Relaxed structures from a DFT study of C on N's site at the I1 stacking fault on (0001) in AlN (P63mc)

They can include metastable forms and reference structures, such as a clean host or a free molecule. Learned potentials proposed many of the starting structures, and made any amorphous part.

A guest at one site (Al132CN131, charge -1), relaxed in r2SCAN:
264
Lattice="9.3213 -5.3817 0 0 10.7633 0 -1.5536 0.8969 27.4203" pbc="T T T"
N 4.662 -2.691 1.873
N 7.767 -2.69 1.87
N 3.108 0 1.871
N 6.215 -0.001 1.873
N 1.554 2.693 1.871
N 4.661 2.692 1.87
N 7.766 2.69 1.873
N 0 5.383 1.873
N 3.107 5.383 1.873
N 6.213 5.381 1.873
N 1.554 8.072 1.871
N -0.001 10.763 1.871
Al 7.767 -4.484 2.473
Al 6.215 -1.794 2.477
Al 1.554 0.897 2.471
Al 4.662 0.898 2.473
Al 7.768 0.897 2.477
Al -0.001 3.589 2.473
Al 3.108 3.589 2.473
Al 6.214 3.588 2.477
Al 1.554 6.279 2.477
Al 4.661 6.279 2.477
Al 0 8.968 2.473
Al 3.107 8.968 2.473
N 7.764 -4.482 4.361
N 6.215 -1.794 4.369
N 1.554 0.897 4.356
N 4.664 0.899 4.361
N 7.768 0.897 4.369
N -0.003 3.59 4.361
N 3.111 3.59 4.361
N 6.214 3.588 4.369
N 1.554 6.279 4.369
N 4.661 6.279 4.369
N 0 8.966 4.361
N 3.107 8.966 4.361
Al 4.66 -2.69 4.973
Al 7.77 -2.692 4.974
Al 3.108 0 4.964
Al 6.213 0 4.973
Al 1.554 2.692 4.964
Al 4.659 2.69 4.974
Al 7.768 2.692 4.973
Al 0 5.381 4.973
Al 3.107 5.381 4.973
Al 6.215 5.382 4.973
Al 1.554 8.075 4.974
Al -0.001 10.763 4.964
N 3.12 -0.007 6.836
N 1.554 2.706 6.836
N -0.013 10.756 6.836
N 4.664 -2.692 6.864
N 7.772 -2.693 6.867
N 6.217 -0.002 6.864
N 4.657 2.689 6.866
N 7.764 2.69 6.864
N 0.001 5.385 6.864
N 3.107 5.385 6.864
N 6.211 5.38 6.864
N 1.554 8.077 6.866
Al 3.11 -1.784 7.471
Al 6.219 -1.796 7.467
Al 1.554 0.897 7.487
Al 4.653 0.89 7.471
Al 7.768 0.897 7.467
Al 0.01 3.585 7.471
Al 3.097 3.585 7.471
Al 6.21 3.586 7.467
Al 1.554 6.284 7.467
Al 4.661 6.279 7.467
Al 7.775 6.272 7.471
Al -0.002 8.98 7.471
N 6.224 -1.799 9.364
C 1.554 0.897 9.392
N 4.695 0.889 9.364
N 7.768 0.897 9.361
N -0.01 3.622 9.364
N 3.117 3.622 9.364
N 6.204 3.582 9.364
N 1.554 6.29 9.364
N 4.661 6.279 9.361
N 7.733 6.27 9.364
N -0.025 8.944 9.364
N 3.132 8.944 9.364
Al 7.784 -2.7 9.948
Al 4.644 2.682 9.948
Al 1.554 8.092 9.948
Al 4.672 -2.697 9.954
Al 3.112 -0.003 9.959
Al 6.226 -0.006 9.954
Al 1.554 2.697 9.959
Al 7.756 2.685 9.954
Al 0 5.395 9.954
Al 3.107 5.395 9.954
Al 6.203 5.375 9.954
Al -0.005 10.761 9.959
N 4.669 -2.696 11.859
N 7.772 -2.693 11.857
N 3.138 -0.017 11.883
N 6.223 -0.004 11.859
N 1.554 2.726 11.882
N 4.656 2.689 11.857
N 7.76 2.685 11.859
N -0.001 5.392 11.859
N 3.108 5.392 11.859
N 6.205 5.378 11.859
N 1.554 8.078 11.857
N -0.03 10.746 11.883
Al 3.114 -1.796 12.444
Al 6.219 -1.797 12.439
Al 1.554 0.897 12.368
Al 4.666 0.893 12.444
Al 7.768 0.897 12.444
Al 0.001 3.595 12.444
Al 3.106 3.595 12.444
Al 6.209 3.585 12.439
Al 1.554 6.285 12.439
Al 4.661 6.279 12.444
Al 7.762 6.274 12.444
Al -0.007 8.967 12.444
N 1.554 0.897 14.334
N 7.762 -4.482 14.364
N 6.214 -1.793 14.359
N 4.666 0.899 14.364
N 7.768 0.897 14.363
N -0.005 3.592 14.364
N 3.112 3.592 14.364
N 6.215 3.588 14.359
N 1.554 6.278 14.359
N 4.661 6.279 14.363
N -0.001 8.964 14.364
N 3.108 8.964 14.364
Al 1.554 -0.89 14.94
Al 0.005 1.791 14.94
Al 3.102 1.791 14.94
Al 6.213 -3.586 14.956
Al 4.659 -0.896 14.951
Al 7.766 -0.897 14.956
Al 6.215 1.796 14.956
Al 1.554 4.484 14.951
Al 4.663 4.485 14.956
Al 7.769 4.486 14.951
Al 0.001 7.174 14.956
Al 3.106 7.174 14.956
N 1.554 -0.895 16.85
N 0.001 1.794 16.85
N 3.106 1.794 16.85
N 6.213 -3.586 16.859
N 4.661 -0.897 16.856
N 7.766 -0.896 16.859
N 6.215 1.795 16.859
N 1.553 4.485 16.856
N 4.662 4.485 16.859
N 7.768 4.485 16.856
N 0 7.174 16.859
N 3.107 7.174 16.859
Al 7.769 -4.483 17.434
Al 3.106 -1.793 17.434
Al 6.213 -1.793 17.44
Al 1.554 0.897 17.433
Al 4.659 0.898 17.434
Al 7.768 0.897 17.44
Al 0 3.586 17.434
Al 3.107 3.586 17.434
Al 6.215 3.589 17.44
Al 1.554 6.277 17.44
Al 4.661 6.279 17.44
Al 0.002 8.971 17.434
N 7.768 -4.484 19.338
N 3.107 -1.793 19.338
N 6.214 -1.793 19.341
N 1.553 0.897 19.337
N 4.66 0.898 19.338
N 7.768 0.897 19.342
N 0 3.588 19.338
N 3.107 3.588 19.338
N 6.215 3.588 19.341
N 1.553 6.278 19.341
N 4.661 6.279 19.342
N 0 8.97 19.338
Al 6.215 -3.588 19.926
Al 1.553 -0.896 19.924
Al 4.66 -0.896 19.925
Al 7.768 -0.897 19.926
Al 0 1.794 19.924
Al 3.107 1.794 19.924
Al 6.214 1.794 19.925
Al 1.553 4.484 19.925
Al 4.66 4.485 19.926
Al 7.769 4.486 19.925
Al 0 7.176 19.926
Al 3.107 7.176 19.925
N 6.214 -3.588 21.825
N 1.553 -0.896 21.825
N 4.66 -0.896 21.825
N 7.768 -0.897 21.825
N 0 1.794 21.825
N 3.107 1.794 21.825
N 6.214 1.794 21.825
N 1.553 4.485 21.825
N 4.66 4.485 21.825
N 7.768 4.485 21.825
N 0 7.176 21.825
N 3.107 7.176 21.825
Al 7.768 -4.484 22.415
Al 3.107 -1.793 22.415
Al 6.214 -1.794 22.415
Al 1.554 0.897 22.415
Al 4.66 0.897 22.415
Al 7.768 0.897 22.415
Al 0 3.588 22.415
Al 3.107 3.588 22.415
Al 6.214 3.588 22.415
Al 1.554 6.279 22.415
Al 4.661 6.279 22.415
Al 0 8.97 22.415
N 7.768 -4.484 24.313
N 3.107 -1.794 24.312
N 6.214 -1.794 24.312
N 1.554 0.897 24.313
N 4.661 0.897 24.312
N 7.768 0.897 24.312
N 0 3.588 24.313
N 3.107 3.588 24.313
N 6.214 3.588 24.312
N 1.554 6.279 24.312
N 4.661 6.279 24.312
N 0 8.97 24.313
Al 6.214 -3.587 24.907
Al 1.554 -0.897 24.907
Al 4.66 -0.897 24.907
Al 7.768 -0.896 24.907
Al 0 1.794 24.907
Al 3.107 1.794 24.907
Al 6.214 1.794 24.907
Al 1.554 4.485 24.907
Al 4.661 4.485 24.907
Al 7.768 4.485 24.907
Al 0 7.176 24.907
Al 3.107 7.176 24.907
N 6.214 -3.588 26.801
N 1.554 -0.897 26.802
N 4.66 -0.897 26.801
N 7.767 -0.896 26.801
N 0 1.794 26.802
N 3.108 1.794 26.802
N 6.214 1.794 26.801
N 1.554 4.486 26.801
N 4.661 4.485 26.801
N 7.767 4.485 26.801
N 0 7.176 26.801
N 3.107 7.176 26.801
Al 7.767 -4.485 27.4
Al 3.108 -1.794 27.401
Al 6.214 -1.793 27.4
Al 1.554 0.897 27.4
Al 4.661 0.897 27.401
Al 7.768 0.898 27.401
Al 0 3.589 27.4
Al 3.108 3.588 27.4
Al 6.214 3.588 27.401
Al 1.553 6.28 27.401
Al 4.66 6.279 27.401
Al 0 8.969 27.4

A guest at one site (Al132CN131, charge -1), relaxed in r2SCAN:
264
Lattice="9.3213 -5.3817 0 0 10.7633 0 -1.5536 0.8969 27.4203" pbc="T T T"
Al 7.775 -2.684 0
Al 0.01 0.003 0
Al 3.097 0.003 0
Al 9.319 -0.01 0
Al 1.554 2.691 0.016
Al 4.653 2.698 0
Al 3.11 5.372 0
N 4.661 -2.691 1.891
N 7.734 -2.682 1.893
N 3.117 -0.034 1.893
N 6.205 0.006 1.893
C 1.554 2.691 1.921
N 4.695 2.7 1.893
N 7.768 2.691 1.891
N -0.025 5.407 1.893
N 3.132 5.407 1.893
N 6.224 5.387 1.893
N 1.554 8.061 1.893
N -0.009 10.73 1.893
Al 7.784 -4.475 2.477
Al 6.203 -1.787 2.483
Al 1.554 0.892 2.489
Al 4.644 0.906 2.477
Al 7.756 0.904 2.483
Al -0.005 3.591 2.489
Al 3.112 3.591 2.489
Al 6.226 3.595 2.483
Al 1.554 6.26 2.477
Al 4.672 6.285 2.483
Al 0 8.957 2.483
Al 3.107 8.957 2.483
N 7.771 -4.483 4.386
N 6.206 -1.79 4.388
N 1.554 0.862 4.414
N 4.657 0.899 4.386
N 7.76 0.903 4.388
N -0.03 3.605 4.414
N 3.137 3.605 4.414
N 6.223 3.592 4.388
N 1.554 6.275 4.386
N 4.668 6.284 4.388
N -0.001 8.96 4.388
N 3.108 8.96 4.388
Al 1.554 2.691 4.9
Al 4.661 -2.691 4.972
Al 7.762 -2.687 4.973
Al 3.107 -0.007 4.973
Al 6.21 0.003 4.968
Al 4.667 2.694 4.973
Al 7.768 2.691 4.972
Al -0.006 5.386 4.973
Al 3.113 5.386 4.973
Al 6.219 5.384 4.968
Al 1.554 8.068 4.968
Al 0 10.756 4.973
N 1.554 2.691 6.846
N 4.661 -2.691 6.877
N 7.761 -2.694 6.878
N 3.113 -0.004 6.878
N 6.215 0 6.874
N 4.668 2.688 6.878
N 7.768 2.691 6.877
N -0.001 5.389 6.878
N 3.108 5.389 6.878
N 6.213 5.381 6.874
N 1.554 8.074 6.874
N -0.006 10.759 6.878
Al 1.554 0.903 7.435
Al 0.005 3.585 7.435
Al 3.102 3.585 7.435
Al 3.107 -1.795 7.457
Al 6.214 -1.793 7.457
Al 4.662 0.896 7.456
Al 7.767 0.897 7.457
Al 6.215 3.588 7.457
Al 1.554 6.28 7.456
Al 4.661 6.279 7.457
Al 7.766 6.278 7.456
Al 0 8.969 7.457
N 1.554 0.898 9.348
N 0.001 3.588 9.348
N 3.106 3.587 9.348
N 7.767 -4.485 9.36
N 6.213 -1.793 9.36
N 4.661 0.897 9.36
N 7.766 0.897 9.36
N 6.215 3.589 9.36
N 1.554 6.28 9.36
N 4.662 6.279 9.36
N 0 8.968 9.36
N 3.107 8.968 9.36
Al 4.661 -2.691 9.942
Al 7.77 -2.69 9.936
Al 0.002 0.001 9.936
Al 3.105 0.001 9.936
Al 6.214 0 9.942
Al 1.554 2.691 9.932
Al 4.659 2.692 9.936
Al 7.768 2.691 9.942
Al 0 5.379 9.936
Al 3.107 5.379 9.936
Al 6.215 5.382 9.942
Al 1.554 8.072 9.942
N 4.661 -2.691 11.844
N 7.769 -2.69 11.84
N 0.001 0 11.84
N 3.106 0.001 11.84
N 6.214 0 11.844
N 1.554 2.691 11.838
N 4.66 2.692 11.84
N 7.768 2.691 11.844
N 0 5.381 11.84
N 3.107 5.381 11.84
N 6.214 5.382 11.844
N 1.554 8.072 11.844
Al 7.769 -4.484 12.427
Al 3.107 -1.793 12.428
Al 6.215 -1.794 12.429
Al 1.554 0.898 12.427
Al 4.66 0.898 12.427
Al 7.768 0.897 12.429
Al 0.001 3.588 12.427
Al 3.106 3.588 12.427
Al 6.214 3.588 12.428
Al 1.554 6.278 12.427
Al 4.66 6.278 12.428
Al 0 8.97 12.429
N 7.768 -4.484 14.341
N 3.107 -1.793 14.342
N 6.215 -1.794 14.342
N 1.554 0.898 14.341
N 4.661 0.897 14.341
N 7.768 0.897 14.342
N 0 3.588 14.341
N 3.107 3.588 14.341
N 6.214 3.588 14.342
N 1.554 6.279 14.341
N 4.66 6.279 14.342
N 0 8.97 14.342
Al 6.214 -3.588 14.944
Al 1.554 -0.896 14.944
Al 4.661 -0.897 14.944
Al 7.768 -0.897 14.944
Al 0 1.794 14.944
Al 3.107 1.794 14.944
Al 6.214 1.794 14.944
Al 1.554 4.485 14.944
Al 4.66 4.485 14.944
Al 7.768 4.485 14.944
Al 0 7.176 14.944
Al 3.107 7.176 14.944
N 6.214 -3.588 16.841
N 1.554 -0.897 16.841
N 4.661 -0.897 16.841
N 7.768 -0.897 16.841
N 0 1.794 16.841
N 3.107 1.794 16.841
N 6.214 1.794 16.841
N 1.554 4.485 16.841
N 4.661 4.485 16.841
N 7.768 4.485 16.841
N 0 7.176 16.841
N 3.107 7.176 16.841
Al 7.768 -4.485 17.435
Al 3.107 -1.794 17.435
Al 6.214 -1.794 17.435
Al 1.554 0.897 17.435
Al 4.661 0.897 17.435
Al 7.768 0.897 17.435
Al 0 3.588 17.435
Al 3.107 3.588 17.435
Al 6.214 3.588 17.435
Al 1.554 6.279 17.435
Al 4.66 6.279 17.435
Al 0 8.97 17.435
N 7.768 -4.485 19.33
N 3.107 -1.794 19.33
N 6.214 -1.794 19.33
N 1.554 0.897 19.33
N 4.661 0.897 19.329
N 7.768 0.898 19.33
N 0 3.588 19.33
N 3.108 3.588 19.33
N 6.214 3.588 19.33
N 1.554 6.279 19.33
N 4.66 6.279 19.329
N 0 8.97 19.329
Al 6.214 -3.588 19.928
Al 1.554 -0.897 19.929
Al 4.66 -0.896 19.929
Al 7.767 -0.896 19.928
Al 0 1.793 19.928
Al 3.108 1.794 19.928
Al 6.214 1.794 19.929
Al 1.554 4.485 19.928
Al 4.661 4.485 19.929
Al 7.768 4.484 19.929
Al 0 7.176 19.928
Al 3.108 7.176 19.929
N 6.213 -3.588 21.819
N 4.66 -0.896 21.821
N 7.767 -0.896 21.819
N 0 1.793 21.819
N 3.108 1.794 21.819
N 6.213 1.795 21.821
N 1.555 4.486 21.819
N 4.662 4.486 21.821
N 7.768 4.483 21.821
N 0 7.177 21.819
N 3.108 7.176 21.821
N 1.553 9.865 21.821
Al 3.107 -1.794 22.426
Al 6.213 -1.794 22.422
Al 1.555 0.896 22.422
Al 4.66 0.897 22.426
Al 7.768 0.899 22.422
Al 0 3.588 22.42
Al 3.108 3.587 22.422
Al 6.214 3.588 22.426
Al 1.554 6.28 22.422
Al 4.661 6.279 22.426
Al 7.767 6.278 22.422
Al 0 8.969 22.426
N 3.107 -1.794 24.317
N 6.211 -1.796 24.31
N 1.557 0.895 24.31
N 4.66 0.897 24.318
N 7.768 0.901 24.31
N 0 3.588 24.305
N 3.111 3.586 24.31
N 6.214 3.588 24.318
N 1.554 6.283 24.31
N 4.661 6.279 24.318
N 7.764 6.277 24.31
N 0 8.969 24.318
Al 6.216 -3.586 24.923
Al 1.553 -0.896 24.923
Al 4.662 -0.897 24.923
Al 7.767 -0.896 24.913
Al 0 1.793 24.913
Al 3.105 1.795 24.923
Al 6.215 1.793 24.923
Al 1.555 4.485 24.913
Al 4.66 4.485 24.923
Al 7.768 4.486 24.923
Al 0 7.173 24.923
Al 3.106 7.175 24.923
N 6.218 -3.585 26.816
N 4.658 -0.895 26.813
N 7.755 -0.889 26.785
N 0 1.779 26.785
N 3.103 1.796 26.816
N 6.211 1.795 26.813
N 1.567 4.492 26.785
N 4.663 4.487 26.813
N 7.768 4.481 26.813
N 0 7.171 26.816
N 3.11 7.177 26.813
N 1.553 9.863 26.813
Al 3.107 -1.794 27.416
Al 4.656 0.9 27.417
Al 6.214 3.588 27.416
Al 4.665 6.281 27.417
Al 0 8.965 27.417

A guest at one site (Al132CN131, charge -1), relaxed in r2SCAN:
264
Lattice="9.3213 -5.3817 0 0 10.7633 0 -1.5536 0.8969 27.4203" pbc="T T T"
Al 3.112 -0.002 -0.001
Al 1.554 2.697 -0.001
Al 9.317 5.379 -0.001
N 4.668 -2.696 1.898
N 7.771 -2.692 1.896
N 3.137 -0.017 1.924
N 6.223 -0.003 1.898
N 1.554 2.726 1.924
N 4.657 2.689 1.896
N 7.76 2.686 1.898
N -0.001 5.391 1.898
N 3.108 5.391 1.898
N 6.206 5.378 1.898
N 1.554 8.077 1.896
N -0.03 10.746 1.924
Al 1.554 0.897 2.409
Al 3.113 -1.797 2.482
Al 6.219 -1.796 2.478
Al 4.667 0.894 2.483
Al 7.768 0.897 2.482
Al 0 3.595 2.482
Al 3.107 3.595 2.482
Al 6.21 3.586 2.478
Al 1.554 6.284 2.478
Al 4.661 6.279 2.482
Al 7.762 6.276 2.482
Al -0.006 8.966 2.482
N 7.761 -4.481 4.388
N 6.213 -1.793 4.384
N 1.554 0.897 4.356
N 4.668 0.9 4.388
N 7.768 0.897 4.387
N -0.006 3.593 4.388
N 3.113 3.593 4.388
N 6.215 3.589 4.384
N 1.554 6.278 4.384
N 4.661 6.279 4.387
N -0.001 8.962 4.388
N 3.108 8.962 4.388
Al 0.005 0.003 4.945
Al 3.102 0.003 4.945
Al 1.554 2.686 4.945
Al 4.661 -2.691 4.967
Al 7.766 -2.69 4.966
Al 6.215 0 4.967
Al 4.662 2.692 4.966
Al 7.767 2.691 4.967
Al 0 5.383 4.967
Al 3.107 5.383 4.967
Al 6.214 5.382 4.967
Al 1.554 8.071 4.966
N 4.662 -2.691 6.87
N 7.767 -2.69 6.87
N 0.001 0.001 6.858
N 3.106 0.001 6.858
N 6.215 -0.001 6.87
N 1.554 2.69 6.858
N 4.661 2.692 6.87
N 7.766 2.691 6.87
N 0 5.383 6.87
N 3.107 5.383 6.87
N 6.213 5.381 6.87
N 1.554 8.072 6.87
Al 7.77 -4.486 7.446
Al 3.107 -1.791 7.446
Al 1.554 0.897 7.442
Al 4.659 0.896 7.446
Al 0.002 3.587 7.446
Al 3.105 3.587 7.446
Al 0 8.972 7.446
Al 6.215 -1.794 7.452
Al 7.768 0.897 7.452
Al 6.214 3.588 7.452
Al 1.554 6.28 7.452
Al 4.661 6.279 7.452
N 1.554 0.897 9.347
N 7.768 -4.485 9.35
N 3.107 -1.793 9.35
N 6.214 -1.794 9.354
N 4.66 0.897 9.35
N 7.768 0.897 9.354
N 0.001 3.588 9.35
N 3.106 3.588 9.35
N 6.214 3.588 9.354
N 1.554 6.279 9.354
N 4.661 6.279 9.354
N 0 8.971 9.35
Al 4.66 -2.69 9.938
Al 7.769 -2.691 9.937
Al 0.001 0.001 9.936
Al 3.106 0.001 9.936
Al 6.213 0.001 9.938
Al 1.554 2.69 9.936
Al 4.66 2.691 9.936
Al 7.768 2.692 9.938
Al 0 5.381 9.938
Al 3.107 5.381 9.938
Al 6.215 5.382 9.938
Al 1.554 8.074 9.936
N 4.66 -2.69 11.838
N 7.768 -2.691 11.837
N 0 0.001 11.837
N 3.107 0.001 11.837
N 6.214 0.001 11.838
N 1.554 2.691 11.837
N 4.66 2.691 11.837
N 7.768 2.691 11.838
N 0 5.382 11.838
N 3.107 5.382 11.838
N 6.215 5.382 11.838
N 1.554 8.073 11.837
Al 7.768 -4.484 12.428
Al 3.107 -1.793 12.428
Al 6.214 -1.794 12.428
Al 1.554 0.897 12.428
Al 4.66 0.897 12.428
Al 7.768 0.897 12.428
Al 0 3.588 12.428
Al 3.107 3.588 12.428
Al 6.214 3.588 12.428
Al 1.554 6.279 12.428
Al 4.661 6.279 12.428
Al 0 8.97 12.428
N 7.768 -4.484 14.339
N 3.107 -1.793 14.338
N 6.214 -1.794 14.338
N 1.554 0.897 14.339
N 4.661 0.897 14.338
N 7.768 0.897 14.338
N 0 3.588 14.339
N 3.107 3.588 14.338
N 6.214 3.588 14.338
N 1.554 6.279 14.338
N 4.661 6.279 14.338
N 0 8.97 14.339
Al 6.214 -3.587 14.945
Al 1.554 -0.897 14.945
Al 4.661 -0.897 14.945
Al 7.768 -0.896 14.945
Al 0 1.794 14.945
Al 3.107 1.794 14.945
Al 6.214 1.794 14.945
Al 1.554 4.485 14.945
Al 4.661 4.485 14.945
Al 7.768 4.485 14.945
Al 0 7.176 14.945
Al 3.107 7.176 14.945
N 6.214 -3.587 16.839
N 1.554 -0.897 16.839
N 4.66 -0.896 16.839
N 7.768 -0.896 16.839
N 0 1.794 16.84
N 3.108 1.794 16.839
N 6.214 1.794 16.839
N 1.554 4.486 16.839
N 4.661 4.485 16.839
N 7.767 4.485 16.839
N 0 7.176 16.839
N 3.107 7.176 16.839
Al 7.767 -4.485 17.437
Al 3.108 -1.794 17.438
Al 6.214 -1.793 17.437
Al 1.554 0.897 17.437
Al 4.661 0.897 17.438
Al 7.768 0.898 17.438
Al 0 3.589 17.437
Al 3.108 3.588 17.437
Al 6.214 3.588 17.438
Al 1.554 6.28 17.438
Al 4.66 6.279 17.438
Al 0 8.969 17.437
N 7.767 -4.485 19.329
N 3.108 -1.794 19.331
N 6.213 -1.793 19.329
N 1.555 0.897 19.329
N 4.662 0.896 19.331
N 7.768 0.899 19.331
N 0 3.59 19.329
N 3.108 3.589 19.329
N 6.213 3.588 19.331
N 1.554 6.28 19.331
N 4.66 6.278 19.331
N 0 8.969 19.329
Al 6.213 -3.587 19.932
Al 1.554 -0.898 19.932
Al 4.661 -0.897 19.935
Al 7.767 -0.896 19.932
Al 0 1.794 19.929
Al 3.108 1.795 19.932
Al 6.214 1.794 19.936
Al 1.555 4.486 19.932
Al 4.66 4.485 19.935
Al 7.768 4.484 19.932
Al 0 7.176 19.935
Al 3.107 7.176 19.936
N 6.211 -3.585 21.819
N 4.661 -0.897 21.827
N 7.764 -0.895 21.819
N 0 1.794 21.815
N 3.111 1.796 21.819
N 6.214 1.794 21.827
N 1.557 4.487 21.819
N 4.66 4.485 21.827
N 7.768 4.481 21.819
N 0 7.176 21.827
N 3.107 7.176 21.827
N 1.554 9.863 21.819
Al 7.767 -4.485 22.422
Al 3.106 -1.793 22.432
Al 6.216 -1.795 22.433
Al 1.555 0.897 22.422
Al 4.66 0.898 22.432
Al 7.768 0.896 22.432
Al 0 3.589 22.422
Al 3.105 3.587 22.433
Al 6.215 3.589 22.432
Al 1.553 6.278 22.432
Al 4.662 6.279 22.432
Al 0 8.972 22.433
N 3.11 -1.795 24.323
N 6.218 -1.796 24.326
N 1.567 0.89 24.294
N 4.663 0.895 24.323
N 7.768 0.901 24.323
N 0 3.603 24.294
N 3.103 3.586 24.326
N 6.211 3.587 24.323
N 1.553 6.282 24.323
N 4.658 6.277 24.323
N 7.755 6.271 24.294
N 0 8.974 24.326
Al 1.556 -0.887 24.93
Al 4.665 -0.899 24.926
Al 7.778 -0.9 24.93
Al 0 1.794 24.946
Al 3.1 1.787 24.93
Al 6.214 1.794 24.926
Al 1.544 4.482 24.93
Al 4.656 4.483 24.926
Al 7.765 4.495 24.93
Al 0 7.181 24.926
Al 3.107 7.176 24.926
Al 6.222 7.169 24.93
N 4.671 -0.902 26.823
N 7.758 -0.863 26.823
N 3.141 1.785 26.823
N 6.214 1.794 26.821
N 1.563 4.519 26.823
N 4.651 4.479 26.823
N 7.743 4.46 26.823
N 0 7.187 26.823
N 3.107 7.176 26.821
N 6.18 7.167 26.823
N 1.578 9.842 26.823
C 0 1.794 26.851
Al 3.119 -1.8 27.413
Al 6.231 -1.803 27.407
Al 4.672 0.891 27.413
Al 3.091 3.579 27.408
Al 6.203 3.582 27.413
Al -1.553 6.292 27.413
Al 1.554 6.292 27.413
Al 4.65 6.272 27.413
Al 0 8.989 27.408
